Relaxed crystal structures

Dy3CoGe3 (C2/m), relaxed in r2SCAN:
{"group": "C2/m", "cell": {"a": 10.558, "b": 4.219, "c": 13.751, "beta": 110.56}, "sites": [["Dy", "4i", 0.0313, 0, 0.3833], ["Dy", "4i", 0.0958, 0, 0.92], ["Dy", "4i", 0.2472, 0, 0.2275], ["Co", "4i", 0.2536, 0, 0.5884], ["Ge", "4i", 0.3575, 0, 0.453], ["Ge", "4i", 0.3715, 0, 0.9227], ["Ge", "4i", 0.4511, 0, 0.7576]]}

CeCoGe (P4/nmm), relaxed in r2SCAN:
{"group": "P4/nmm", "origin": 2, "cell": {"a": 4.211, "c": 6.628}, "sites": [["Ce", "2c", 0.25, 0.25, 0.3051], ["Co", "2a", 0.75, 0.25, 0], ["Ge", "2c", 0.25, 0.25, 0.8113]]}

CeCoGe (P4/nmm), relaxed in PBEsol:
{"group": "P4/nmm", "origin": 2, "cell": {"a": 4.097, "c": 6.561}, "sites": [["Ce", "2c", 0.25, 0.25, 0.3113], ["Co", "2a", 0.75, 0.25, 0], ["Ge", "2c", 0.25, 0.25, 0.8052]]}

U3Co4Ge7 (I4/mmm), relaxed in r2SCAN:
{"group": "I4/mmm", "cell": {"a": 4.161, "c": 27.113}, "sites": [["U", "2a", 0, 0, 0], ["U", "4e", 0, 0, 0.3267], ["Co", "4d", 0, 0.5, 0.25], ["Co", "4e", 0, 0, 0.1171], ["Ge", "2b", 0, 0, 0.5], ["Ge", "4e", 0, 0, 0.2035], ["Ge", "8g", 0, 0.5, 0.0821]]}

CeCo2Ge2 (I4/mmm), relaxed in r2SCAN:
{"group": "I4/mmm", "cell": {"a": 4.144, "c": 9.631}, "sites": [["Ce", "2a", 0, 0, 0], ["Co", "4d", 0, 0.5, 0.25], ["Ge", "4e", 0, 0, 0.364]]}

UCo2Ge2 (C2/m), relaxed in r2SCAN:
{"group": "C2/m", "cell": {"a": 5.707, "b": 5.959, "c": 9.235, "beta": 91.13}, "sites": [["U", "4i", 0.2447, 0, 0.758], ["Co", "4g", 0, 0.2566, 0], ["Co", "4i", 0.2186, 0, 0.3787], ["Ge", "4h", 0, 0.269, 0.5], ["Ge", "4i", 0.2476, 0, 0.1305]]}

CeCoGe3 (I4mm), relaxed in r2SCAN:
{"group": "I4mm", "cell": {"a": 4.298, "c": 9.782}, "sites": [["Ce", "2a", 0, 0, 0], ["Co", "2a", 0, 0, 0.333], ["Ge", "2a", 0, 0, 0.5658], ["Ge", "4b", 0, 0.5, 0.2401]]}
